In2Ga3P3Te2Se (Pmm2)

In2Ga3P3Te2Se was derived from In2Ga3P3S3 (Pmm2; itself a constructed crystal) by replacing S by Se, then replacing 66.7% of the Se by Te in an ordered pattern.

How was it computed?
The geometry is from r2SCAN (our DFT code, 500 eV cutoff) under symmetry constraints. Single-point runs followed with the hybrid HSE06 (VASP). Values from PBEsol (our DFT code) follow a separate relaxation.

Computing times, on virtual CPUs of a shared AMD EPYC server
Method | k-points | One run
r2SCAN (our DFT code) | 8×3×6 | 3 min on 1 CPU
PBEsol (our DFT code) | 8×3×6 | 2 min on 1 CPU
SCAN (VASP) | 8×3×6 | not given
HSE06 (VASP) | 8×4×6 | not given
HISS (our DFT code) | 8×3×6 | 94 s on 8 CPUs
One run is the wall time to compute the 11-atom cell from scratch, at fixed geometry with those k-points, plus any analysis of its bands, orbitals and charges, which differs between methods. HSE06 (VASP) takes its exact exchange from every second k-point along each axis.

Spin-orbit coupling is left out of the properties listed below, though the crystal holds Te. The formation energy's elemental references include orthorhombic P.

Where are the atoms?
The crystal is orthorhombic (Pmm2). Its primitive cell in fractional coordinates:
a, b, c = 4.047, 12.329, 5.707 Å; α, β, γ = 90°, 90°, 90°
P 0.5 0 0.7631
P 0 0.1498 0.2623
P 0 0.8502 0.2623
Se 0 0.5 0.2819
Te 0.5 0.3397 0.695
Te 0.5 0.6603 0.695
Ga 0 0 0.999
Ga 0.5 0.1473 0.4964
Ga 0.5 0.8527 0.4964
In 0 0.3292 0.0319
In 0 0.6708 0.0319

What is known of its stability?
At 0 K, r2SCAN finds no imaginary vibration at the zone centre. Its r2SCAN energy of mixing from In2Ga3P3Se3 and In2Ga3P3Te3 in the Pmm2 structure is +8 meV/atom.

What does the calculation predict?
Property | Method and value
Band gap (eV) | r2SCAN gives 0.60, HSE06 gives 1.02, PBEsol gives 0.21
Formation energy (eV/atom) | r2SCAN gives −0.454, PBEsol gives −0.318
Volume per atom (Å³) | r2SCAN gives 25.88, PBEsol gives 25.24
Bulk modulus (GPa) | PBEsol gives 52

In r2SCAN the gap is nearly direct; the valence edge is mainly Se p and Te p. The hybrid HISS in our DFT code disagrees on the band gap, giving 1.40 eV.